Relaxed structures from a DFT study of Al substituting for Sc at the asymmetric 35.4° grain boundary (1 -4 1)/(-11 -4 5) (Σ27) in L12 Al3Sc

They can include metastable forms and reference structures, such as a clean host or a free molecule. Learned potentials proposed many of the starting structures, and made any amorphous part.

A form of the boundary (Al299Sc89), relaxed in r2SCAN:
388
Lattice="13.5538 0 0.0139 -6.1608 15.6828 0.0022 1.72 -3.2645 32.0104" pbc="T T T"
Al 7.999 2.61 0.017
Sc 9.234 5.223 0.014
Al -3.08 7.841 0
Al -0.616 1.891 0.479
Al 0.625 4.505 0.498
Al 1.851 7.107 0.494
Al 3.074 9.718 0.463
Al 4.305 12.343 0.45
Al 5.535 14.956 0.47
Al -4.311 11.62 0.948
Al 4.323 1.159 0.974
Sc 5.555 3.771 0.974
Al 6.781 6.385 0.962
Sc 8.012 8.993 0.962
Sc -3.057 14.236 0.96
Al 0.613 10.875 1.448
Al 1.829 13.506 1.45
Al 9.223 0.436 1.455
Al 10.456 3.048 1.451
Al -1.836 5.677 1.455
Al -0.606 8.271 1.47
Sc 1.85 2.319 1.944
Sc 4.319 7.55 1.94
Al 5.551 10.155 1.907
Sc 6.756 12.782 1.907
Al -5.543 15.396 1.913
Al 3.102 4.923 1.989
Al 9.263 6.824 2.394
Al -3.05 9.453 2.381
Al -1.813 12.055 2.406
Al 6.779 1.615 2.491
Al 7.995 4.205 2.467
Al -0.621 14.7 2.452
Sc 3.085 11.303 2.834
Sc 11.7 0.883 2.867
Al -0.609 3.506 2.878
Sc 0.629 6.104 2.919
Al 1.846 8.691 2.897
Al 4.277 13.95 2.881
Al 7.994 10.618 3.329
Al -4.32 13.229 3.339
Al 3.085 0.146 3.405
Al 4.359 2.681 3.396
Al 5.606 5.376 3.393
Al 6.792 7.97 3.389
Sc 10.483 4.66 3.826
Al 9.215 2.037 3.904
Al -1.809 7.237 3.922
Sc -0.63 9.827 3.93
Al 0.615 12.467 3.892
Sc 1.811 15.112 3.879
Al 0.611 1.298 4.333
Al 5.497 11.764 4.296
Al 6.739 14.397 4.27
Al 1.777 3.895 4.361
Al 3.077 6.578 4.367
Al 4.373 9.14 4.353
Sc 9.306 8.472 4.705
Al -3.09 11.1 4.703
Al 8.08 5.851 4.844
Sc -1.859 13.649 4.832
Al 5.574 0.558 5.007
Sc 6.783 3.217 5.12
Al 1.902 10.287 5.141
Al 11.754 2.514 5.184
Al 3.033 12.924 5.233
Al 10.39 -0.113 5.305
Al 4.216 4.353 5.431
Al -0.613 5.099 5.424
Al 0.58 7.654 5.584
Al 6.807 9.577 5.743
Sc 7.922 12.274 5.685
Sc 3.04 1.702 5.842
Al -4.336 14.812 5.796
Sc 5.608 6.923 5.905
Al 9.379 3.563 6.274
Al 10.514 6.217 6.355
Al -0.711 11.323 6.431
Al 0.6 13.967 6.351
Al 8.016 0.823 6.609
Al -1.818 8.685 6.637
Al 5.349 13.42 6.578
Sc 12.904 0.197 6.672
Al 3.187 8.156 6.671
Sc 2.085 5.41 6.813
Sc 4.33 10.803 6.797
Al 0.389 3.012 6.94
Al 9.366 10.24 6.923
Al 8.394 7.771 7.214
Al -3.18 12.742 7.224
Al 4.338 -0.565 7.371
Al 7.565 5.359 7.498
Al 1.664 10.182 7.636
Al 11.324 2.307 7.73
Al 5.178 4.186 7.807
Al 2.703 13.33 7.968
Al 10.332 -0.128 8.113
Al 6.884 10.942 8.076
Al 1.707 0.488 8.349
Al 2.753 2.917 8.285
Al 7.975 13.69 8.317
Sc -0.927 6.03 8.361
Al 1.353 7.64 8.443
Sc 7.807 2.947 8.749
Al 10.223 4.541 8.657
Al 0.201 12.537 8.667
Al 5.192 1.584 8.799
Al 6.259 8.042 8.803
Al -2.301 10.833 8.79
Al 3.975 6.542 8.958
Al 8.804 9.452 9.256
Sc 5.269 13.018 9.38
Al 1.468 4.95 9.516
Al 12.724 0.276 9.606
Al 7.69 0.33 9.733
Al 2.834 11.295 9.654
Al -0.908 3.313 9.773
Al -2.259 8.268 9.818
Sc 0.166 9.828 9.847
Al 5.205 -0.968 9.968
Al 10.269 1.904 10.049
Sc 8.852 6.722 10.015
Al -3.371 13.283 9.987
Al 6.434 5.265 10.128
Al 5.271 10.201 10.325
Al 7.755 11.818 10.414
Sc 4.001 3.886 10.475
Al 1.504 2.24 10.581
Al 2.753 8.686 10.605
Al 10.165 -0.622 10.929
Al 0.186 7.165 10.886
Al 11.348 5.629 11.007
Sc 1.515 13.499 11.036
Al 8.9 4.11 11.197
Al -0.991 12.051 11.177
Al 6.435 2.613 11.289
Al 3.951 1.142 11.391
Sc -3.413 10.536 11.43
Al 1.488 -0.3 11.486
Sc 5.202 7.499 11.546
Al 7.636 8.999 11.563
Al 2.724 6.043 11.807
Al 6.459 14.037 11.779
Al 4.005 12.394 11.945
Sc 0.269 4.538 12.047
Al 11.372 3.004 12.24
Al 1.507 10.857 12.151
Al -0.988 9.342 12.339
Al 6.404 0.003 12.434
Sc 8.831 1.493 12.37
Al 10.108 7.834 12.46
Al 7.64 6.343 12.6
Sc -2.207 14.197 12.596
Al 5.2 4.866 12.79
Al -4.664 12.749 12.776
Sc 6.428 11.245 12.913
Al 0.237 1.815 13.044
Al 2.728 3.344 12.961
Al 3.97 9.703 13.04
Al 11.369 0.381 13.252
Sc 1.49 8.191 13.257
Al 8.882 -1.134 13.45
Al -0.993 6.701 13.453
Sc 10.099 5.204 13.61
Al 0.256 13.041 13.587
Al 7.643 3.697 13.753
Al -2.207 11.559 13.762
Sc 5.185 2.192 13.897
Al 8.867 10.038 13.923
Al 2.717 0.696 14.03
Al 6.395 8.544 14.052
Al 3.964 7.053 14.216
Sc 13.827 -0.797 14.252
Al 1.515 5.541 14.413
Al 5.201 13.407 14.386
Sc 2.746 11.895 14.522
Al -0.968 4.044 14.577
Al 10.106 2.536 14.737
Al 0.274 10.382 14.708
Al 7.631 1.024 14.906
Sc -2.211 8.889 14.891
Al 5.182 -0.459 15.031
Al 8.871 7.381 15.025
Sc 6.415 5.879 15.193
Al -3.431 13.736 15.194
Al 3.963 4.371 15.373
Al 7.644 12.225 15.359
Sc 1.501 2.872 15.523
Al 5.193 10.734 15.512
Al 12.588 1.369 15.677
Al 2.747 9.223 15.662
Al 0.271 7.719 15.838
Sc 10.119 -0.123 15.86
Al 7.653 -1.624 16.005
Al -2.204 6.218 16.005
Al 8.875 4.717 16.172
Sc -0.973 12.559 16.15
Al 6.399 3.212 16.348
Al -3.442 11.067 16.334
Al 3.953 1.701 16.498
Sc 7.645 9.564 16.488
Al 5.183 8.065 16.638
Al 1.502 0.211 16.651
Al 12.577 -1.3 16.817
Sc 2.73 6.557 16.817
Al 0.275 5.054 16.985
Al 3.964 12.894 16.979
Sc 11.356 3.547 17.119
Al 1.514 11.411 17.105
Al 8.872 2.053 17.302
Al -0.96 9.899 17.273
Al 10.114 8.392 17.434
Sc 6.399 0.541 17.489
Al 3.945 -0.972 17.624
Al 7.631 6.895 17.598
Al 5.182 5.383 17.795
Sc -4.681 13.233 17.758
Al 2.751 3.891 17.958
Al 6.428 11.739 17.98
Al 0.279 2.398 18.087
Sc 3.961 10.243 18.114
Al 11.353 0.876 18.248
Al 1.503 8.739 18.257
Al 8.89 -0.606 18.424
Sc -0.953 7.232 18.4
Al 10.139 5.735 18.557
Al 0.264 13.57 18.56
Sc 7.655 4.245 18.753
Al -2.223 12.055 18.758
Al 5.175 2.733 18.971
Al 6.418 9.092 19.05
Al 8.909 10.621 18.966
Sc 2.718 1.191 19.098
Al 13.81 -0.313 19.234
Al 3.946 7.569 19.221
Sc 11.353 -1.761 19.414
Al 1.505 6.093 19.41
Al -0.963 4.602 19.55
Sc 0.315 10.942 19.64
Al 2.742 12.433 19.576
Al 10.134 3.094 19.671
Al -2.226 9.432 19.77
Al 7.639 1.579 19.859
Sc 8.877 7.898 19.963
Al 5.141 0.042 20.065
Al 2.687 -1.601 20.231
Al 6.422 6.393 20.203
Al 1.51 3.436 20.448
Sc 3.944 4.936 20.464
Al 7.658 12.735 20.524
Sc 12.559 1.9 20.581
Al 5.195 11.293 20.619
Al 2.711 9.823 20.721
Al 10.136 0.384 20.834
Al 0.246 8.325 20.813
Sc 7.631 -1.063 20.974
Al -2.202 6.807 21.003
Al 8.96 5.271 21.125
Al -1.019 13.058 21.082
Al 6.392 3.75 21.406
Al 7.642 10.195 21.43
Sc 5.145 8.55 21.535
Al 1.391 0.618 21.596
Al 3.874 2.235 21.686
Al 2.712 7.17 21.882
Al 12.516 -0.848 22.023
Sc 0.294 5.713 21.995
Al -1.123 10.532 21.961
Al 3.94 13.404 22.042
Sc 8.98 2.608 22.163
Al 11.405 4.167 22.192
Al 10.054 9.123 22.237
Al 1.456 12.106 22.277
Al 6.312 1.141 22.357
Al -3.578 12.159 22.404
Al 7.678 7.486 22.494
Sc 3.876 -0.582 22.631
Al 0.342 2.984 22.755
Al 5.17 5.894 23.052
Al 11.447 1.603 23.221
Al 2.887 4.393 23.207
Al 3.954 10.852 23.211
Al 8.944 -0.101 23.344
Sc 1.339 9.488 23.261
Al -1.077 7.895 23.353
Al 7.793 4.795 23.568
Sc 10.073 6.406 23.649
Al 1.171 -1.254 23.693
Al 6.393 9.518 23.726
Al 7.439 11.948 23.662
Al 2.262 1.493 23.935
Al -1.186 12.564 23.898
Al 6.442 -0.894 24.043
Al 3.968 8.25 24.203
Al -2.179 10.128 24.28
Al 7.481 2.253 24.374
Al 1.581 7.076 24.512
Al 4.808 13.001 24.639
Al 12.326 -0.306 24.787
Al 0.752 4.664 24.796
Al -0.22 2.195 25.088
Al 8.757 9.423 25.07
Sc 4.816 1.632 25.213
Sc 7.061 7.026 25.197
Al 5.959 4.28 25.339
Sc -3.758 12.238 25.339
Al 3.797 -0.985 25.432
Al 10.964 3.751 25.373
Al 1.129 11.612 25.401
Al 9.857 1.113 25.579
Al 8.546 -1.532 25.659
Al -1.368 6.219 25.656
Al -0.234 8.872 25.736
Sc 3.537 5.513 26.105
Al 13.482 -2.377 26.214
Sc 6.106 10.733 26.168
Sc 1.224 0.162 26.325
Al 2.339 2.858 26.267
Al 8.566 4.782 26.426
Al 9.759 7.336 26.587
Al 4.929 8.083 26.579
Al -1.244 12.548 26.705
Al 6.112 -0.488 26.777
Al -2.608 9.922 26.826
Al 7.243 2.149 26.869
Sc 2.363 9.218 26.89
Al 3.572 11.878 27.003
Sc 11.004 -1.213 27.178
Al 1.066 6.585 27.166
Al 12.236 1.336 27.308
Sc -0.16 3.963 27.306
Al 6.069 5.857 27.643
Al 7.369 8.541 27.649
Al 2.406 -1.961 27.74
Al 3.648 0.672 27.714
Al 4.772 3.295 27.657
Al 8.535 11.138 27.677
Sc 7.335 -2.676 28.132
Al 8.531 -0.031 28.118
Sc 9.776 2.608 28.08
Al 10.955 5.198 28.089
Al -0.069 10.398 28.106
Sc -1.337 7.775 28.185
Al 2.354 4.466 28.621
Al 3.54 7.06 28.618
Al 4.787 9.754 28.615
Al 6.061 12.29 28.605
Al 13.465 -0.793 28.672
Al 1.152 1.817 28.681
Al 4.869 -1.514 29.129
Al 7.3 3.745 29.114
Sc 8.516 6.332 29.092
Al 9.754 8.929 29.133
Sc -2.554 11.553 29.143
Sc 6.061 1.133 29.176
Al 1.15 8.231 29.544
Al 2.367 10.82 29.519
Al 9.767 -2.265 29.559
Al 10.959 0.381 29.604
Al 12.196 2.982 29.629
Al -0.117 5.612 29.616
Al 6.043 7.513 30.022
Al 14.688 -2.961 30.097
Sc 2.39 -0.347 30.104
Al 3.595 2.281 30.104
Sc 4.827 4.885 30.071
Sc 7.296 10.117 30.066
Al 9.751 4.164 30.54
Al 7.317 -1.071 30.561
Al 8.533 1.561 30.563
Al 10.982 6.758 30.555
Al -1.31 9.387 30.56
Al -0.077 12 30.555
Sc 12.203 -1.801 31.05
Sc 1.134 3.443 31.049
Al 2.365 6.05 31.049
Sc 3.591 8.664 31.037
Al 4.823 11.277 31.036
Al 13.457 0.815 31.062
Al 3.611 -2.52 31.541
Al 6.072 2.718 31.548
Al 7.294 5.328 31.516
Al 8.521 7.931 31.513
Al 9.761 10.545 31.531
Al 4.84 0.093 31.56
Sc 8.497 -3.265 32.01
Sc -0.089 7.213 31.997
Al 1.147 9.825 31.994

A form of the boundary (Al299Sc89), relaxed in r2SCAN:
388
Lattice="13.5538 0 0.0143 -6.1608 15.6828 0 1.7376 -3.3348 31.9865" pbc="T T T"
Al 7.999 2.605 0.016
Sc 9.234 5.218 0.013
Al -3.08 7.841 0
Al -0.616 1.883 0.467
Al 0.628 4.499 0.474
Al 1.855 7.111 0.479
Al 3.072 9.722 0.466
Al 4.3 12.349 0.465
Al 5.532 14.956 0.477
Al 4.328 1.158 0.973
Sc 5.557 3.767 0.972
Al 6.778 6.381 0.969
Sc 8.009 8.994 0.974
Al -4.312 11.626 0.963
Sc -3.055 14.24 0.963
Al 10.455 3.04 1.445
Al -1.838 5.673 1.435
Al 0.613 10.88 1.447
Al 9.222 0.434 1.461
Al -0.605 8.279 1.451
Al 1.828 13.512 1.457
Sc 1.856 2.311 1.924
Sc 4.317 7.551 1.94
Al 5.547 10.158 1.924
Sc 6.752 12.785 1.922
Al -5.542 15.393 1.911
Al 3.106 4.919 1.966
Al 9.254 6.823 2.394
Al -3.055 9.462 2.383
Al -1.818 12.062 2.411
Al 6.782 1.616 2.504
Al 7.99 4.202 2.474
Al -0.618 14.706 2.46
Al -0.608 3.489 2.844
Sc 3.082 11.31 2.844
Sc 11.699 0.874 2.871
Sc 0.638 6.099 2.878
Al 1.843 8.698 2.889
Al 4.273 13.948 2.899
Al 7.99 10.624 3.347
Al 3.092 0.146 3.405
Al 4.363 2.691 3.401
Al 5.599 5.374 3.403
Al 6.785 7.972 3.401
Al -4.321 13.231 3.353
Sc 10.478 4.654 3.809
Al 9.22 2.038 3.918
Al -1.81 7.239 3.872
Sc -0.631 9.845 3.918
Al 0.616 12.481 3.9
Sc 1.818 15.118 3.898
Al 0.619 1.292 4.316
Al 1.792 3.88 4.313
Al 3.072 6.571 4.345
Al 5.492 11.761 4.322
Al 6.738 14.393 4.283
Al 4.359 9.139 4.368
Sc 9.311 8.472 4.71
Al -3.094 11.105 4.713
Al 8.062 5.855 4.836
Sc -1.863 13.657 4.846
Al 5.58 0.561 5.019
Al 1.895 10.305 5.146
Al 11.742 2.5 5.18
Sc 6.793 3.225 5.164
Al 10.399 -0.118 5.329
Al -0.603 5.044 5.262
Al 3.028 12.934 5.28
Al 4.194 4.358 5.454
Al 0.595 7.679 5.452
Sc 7.918 12.293 5.719
Sc 3.052 1.704 5.833
Al 6.806 9.577 5.754
Al -4.324 14.815 5.823
Sc 5.576 6.931 5.921
Al 9.402 3.6 6.295
Al 10.534 6.233 6.275
Al -0.726 11.376 6.406
Al 0.594 13.976 6.377
Al -1.807 8.75 6.572
Al 5.354 13.413 6.603
Sc 12.923 0.201 6.657
Al 8.05 0.8 6.677
Sc 1.951 5.429 6.743
Al 3.107 8.13 6.677
Al 0.436 2.932 6.817
Sc 4.306 10.779 6.829
Al 9.351 10.26 6.931
Al 8.451 7.776 7.232
Al -3.202 12.759 7.277
Al 4.311 -0.548 7.379
Al 7.538 5.402 7.51
Al 1.582 10.157 7.627
Al 11.397 2.329 7.751
Al 5.184 4.189 7.814
Al -0.825 5.879 7.804
Al 6.878 10.921 8.087
Al 2.655 13.485 8.092
Al 10.51 -0.145 8.164
Al 2.749 3.034 8.226
Al 1.658 0.612 8.321
Al 1.131 7.636 8.401
Al 7.942 13.814 8.482
Al 10.304 4.682 8.623
Sc 7.767 2.99 8.742
Al 0.188 12.502 8.677
Al 5.161 1.575 8.804
Al 6.276 8.01 8.802
Al -2.279 10.774 8.774
Al 3.936 6.548 8.913
Al 8.829 9.434 9.258
Sc 5.245 12.931 9.389
Al 1.422 5.047 9.508
Al -0.887 3.633 9.625
Al 2.807 11.264 9.626
Al 7.68 0.32 9.692
Al -2.176 8.131 9.661
Al 10.093 1.967 9.93
Sc 0.175 9.838 9.892
Al 5.19 -0.993 9.967
Sc 8.816 6.74 10.048
Al -3.353 13.166 10.03
Al 6.428 5.256 10.129
Sc 12.649 0.707 10.249
Al 5.25 10.148 10.324
Al 7.764 11.745 10.42
Al 1.579 2.291 10.539
Sc 3.998 3.885 10.466
Al 2.72 8.641 10.594
Al 10.113 -0.69 10.874
Al 0.187 7.161 10.912
Al 11.36 5.663 10.974
Sc 1.502 13.466 11.031
Al 8.889 4.124 11.179
Al -0.993 12.014 11.198
Al 6.431 2.596 11.283
Al 1.575 -0.38 11.431
Al 3.972 1.126 11.392
Sc -3.39 10.465 11.434
Sc 5.186 7.467 11.525
Al 7.639 8.969 11.56
Al 2.714 6.033 11.815
Al 6.465 13.882 11.772
Sc 0.283 4.504 12.04
Al 3.99 12.339 11.95
Al 11.391 2.97 12.117
Al 1.518 10.829 12.167
Sc 8.854 1.467 12.321
Al 6.406 -0.021 12.41
Al -0.97 9.313 12.362
Al 10.113 7.797 12.469
Al 7.642 6.319 12.611
Sc -2.2 14.155 12.6
Al 5.208 4.842 12.78
Al -4.643 12.683 12.783
Al 2.745 3.312 12.939
Sc 6.434 11.195 12.917
Al 0.264 1.778 12.992
Al 3.975 9.665 13.04
Al 11.388 0.325 13.191
Sc 1.504 8.175 13.289
Al 8.894 -1.178 13.424
Al -0.977 6.665 13.457
Sc 10.115 5.157 13.588
Al 0.261 13.005 13.589
Al 7.655 3.661 13.729
Al -2.203 11.519 13.778
Sc 5.198 2.162 13.892
Al 8.875 9.995 13.935
Al 2.737 0.659 14.003
Al 6.402 8.509 14.057
Sc 13.845 -0.837 14.198
Al 3.974 7.02 14.209
Al 1.519 5.512 14.4
Al 5.209 13.364 14.36
Al -0.965 3.997 14.54
Sc 2.746 11.852 14.535
Al 10.134 2.489 14.688
Al 0.273 10.352 14.725
Al 7.651 0.992 14.871
Sc -2.206 8.85 14.899
Al 5.194 -0.497 15.018
Al 8.881 7.346 15.024
Sc 6.424 5.84 15.188
Al -3.429 13.693 15.199
Al 3.97 4.337 15.356
Al 7.661 12.189 15.363
Sc 1.505 2.83 15.473
Al 5.204 10.695 15.51
Al 12.598 1.326 15.632
Al 2.749 9.189 15.668
Sc 10.133 -0.167 15.82
Al 0.274 7.684 15.845
Al 7.663 -1.661 15.993
Al -2.195 6.181 15.993
Al 8.89 4.677 16.141
Sc -0.969 12.529 16.166
Al 6.415 3.172 16.318
Al -3.434 11.035 16.354
Al 3.96 1.666 16.476
Sc 7.66 9.531 16.513
Al 1.503 0.172 16.623
Al 5.194 8.024 16.63
Al 12.593 -1.332 16.787
Sc 2.74 6.521 16.798
Al 0.283 5.015 16.962
Al 3.971 12.858 16.968
Sc 11.37 3.511 17.087
Al 1.513 11.369 17.115
Al 8.891 2.009 17.261
Al -0.97 9.872 17.298
Al 10.129 8.364 17.446
Sc 6.418 0.509 17.451
Al 3.956 -1.003 17.626
Al 7.645 6.849 17.586
Al 5.191 5.341 17.777
Sc -4.681 13.198 17.788
Al 2.762 3.852 17.929
Al 6.427 11.702 17.983
Al 0.289 2.366 18.051
Sc 3.966 10.199 18.094
Al 11.367 0.842 18.208
Al 1.509 8.7 18.257
Al 8.903 -0.644 18.397
Sc -0.951 7.205 18.398
Al 10.141 5.696 18.529
Al 0.27 13.539 18.563
Sc 7.66 4.186 18.697
Al -2.223 12.036 18.795
Al 5.189 2.696 18.946
Al 6.419 9.049 19.047
Al 8.901 10.583 18.994
Sc 2.731 1.167 19.069
Al 13.807 -0.322 19.203
Al 3.956 7.519 19.206
Sc 11.364 -1.794 19.386
Al 1.522 6.043 19.375
Al -0.949 4.564 19.517
Al 10.135 3.048 19.624
Al 2.758 12.382 19.576
Sc 0.311 10.894 19.665
Al 7.647 1.532 19.819
Sc 8.882 7.857 19.946
Al -2.227 9.391 19.869
Al 5.174 0.022 20.036
Al 2.699 -1.521 20.214
Al 6.45 6.328 20.171
Al 1.525 3.392 20.426
Sc 3.978 4.894 20.461
Sc 12.555 1.897 20.552
Al 5.193 11.235 20.594
Al 7.589 12.741 20.555
Al 2.733 9.765 20.703
Al 10.157 0.347 20.788
Al 0.275 8.237 20.807
Sc 7.663 -1.105 20.955
Al -2.195 6.699 21.012
Al 8.977 5.2 21.074
Al -0.949 13.051 21.112
Al 6.445 3.72 21.392
Al 7.585 10.07 21.447
Sc 5.167 8.476 21.52
Al 1.401 0.616 21.566
Al 3.915 2.213 21.662
Sc -3.485 11.654 21.737
Sc 0.348 5.621 21.938
Al 2.736 7.105 21.857
Al 12.517 -0.805 21.956
Al 3.974 13.354 22.019
Sc 8.989 2.523 22.094
Al -0.928 10.395 22.056
Al 11.34 4.23 22.325
Al 1.484 12.041 22.294
Al 6.358 1.097 22.36
Al 10.051 8.728 22.361
Al 7.742 7.314 22.478
Sc 3.92 -0.569 22.597
Al 0.335 2.928 22.729
Al 5.228 5.813 23.073
Al 11.444 1.587 23.212
Al 2.888 4.351 23.184
Sc 1.397 9.371 23.244
Al 4.003 10.786 23.182
Al 8.976 -0.141 23.309
Al -1.14 7.679 23.363
Al 1.222 -1.453 23.504
Al 8.033 4.725 23.585
Al 7.506 11.75 23.665
Al 6.415 9.327 23.76
Al -1.346 12.506 23.823
Al 6.509 -1.124 23.894
Al 2.286 1.441 23.899
Al 9.99 6.482 24.182
Al 3.98 8.172 24.172
Al -2.232 10.032 24.235
Al 7.582 2.204 24.359
Al 1.626 6.959 24.476
Al 4.853 12.909 24.607
Al 12.366 -0.398 24.709
Al 0.713 4.585 24.754
Al -0.187 2.101 25.055
Sc 4.858 1.582 25.158
Sc 7.213 6.932 25.243
Al 8.728 9.429 25.169
Al 6.057 4.231 25.309
Al 1.114 11.561 25.309
Sc -3.759 12.16 25.329
Al 3.811 -1.051 25.383
Al 10.971 3.611 25.414
Al 8.57 -1.615 25.609
Al 9.89 0.985 25.58
Al -1.37 6.128 25.711
Al -0.238 8.761 25.691
Sc 3.588 5.431 26.065
Al 13.488 -2.454 26.163
Al 2.359 2.784 26.232
Sc 6.113 10.657 26.153
Sc 1.246 0.069 26.267
Al 8.57 4.682 26.534
Al 4.97 8.003 26.532
Al 6.136 -0.573 26.706
Al 9.767 7.317 26.724
Al -1.235 12.479 26.657
Al 7.269 2.056 26.84
Sc 2.371 9.136 26.822
Al -2.578 9.862 26.806
Al 3.584 11.8 26.967
Sc 11.027 -1.296 27.14
Al 1.102 6.506 27.15
Al 12.258 1.256 27.273
Sc -0.147 3.889 27.276
Al 4.805 3.222 27.619
Al 6.092 5.79 27.641
Al 2.426 -2.032 27.703
Al 3.672 0.6 27.664
Al 7.372 8.481 27.673
Al 8.545 11.07 27.67
Sc 7.346 -2.757 28.088
Al 8.548 -0.12 28.086
Sc 9.795 2.516 28.068
Al 10.974 5.122 28.114
Al -0.056 10.323 28.068
Sc -1.313 7.707 28.177
Al 13.485 -0.87 28.633
Al 1.174 1.737 28.639
Al 2.379 4.389 28.585
Al 3.565 6.988 28.584
Al 4.801 9.67 28.585
Al 6.072 12.215 28.582
Al 4.891 -1.586 29.087
Sc 6.082 1.051 29.142
Al 7.321 3.663 29.097
Sc 8.526 6.262 29.108
Al 9.772 8.872 29.142
Sc -2.535 11.487 29.115
Al 9.782 -2.345 29.526
Al 1.175 8.159 29.512
Al 2.382 10.745 29.482
Al 10.982 0.299 29.575
Al 12.219 2.899 29.603
Al -0.09 5.538 29.592
Sc 4.847 4.81 30.046
Al 6.058 7.442 30.02
Al 14.706 -3.032 30.075
Sc 2.412 -0.424 30.064
Al 3.617 2.203 30.062
Sc 7.308 10.051 30.062
Al 7.336 -1.151 30.529
Al 8.551 1.481 30.539
Al 9.769 4.082 30.535
Al -1.291 9.321 30.541
Al -0.058 11.928 30.525
Al 11.002 6.688 30.551
Sc 12.219 -1.879 31.023
Al 13.476 0.735 31.023
Sc 1.155 3.367 31.012
Al 2.387 5.98 31.017
Sc 3.607 8.594 31.014
Al 4.837 11.203 31.013
Al 3.633 -2.595 31.509
Al 4.864 0.012 31.521
Al 6.092 2.639 31.52
Al 7.31 5.25 31.507
Al 8.536 7.862 31.512
Al 9.78 10.478 31.519
Sc 8.514 -3.335 31.986
Sc -0.069 7.143 31.973
Al 1.165 9.756 31.97
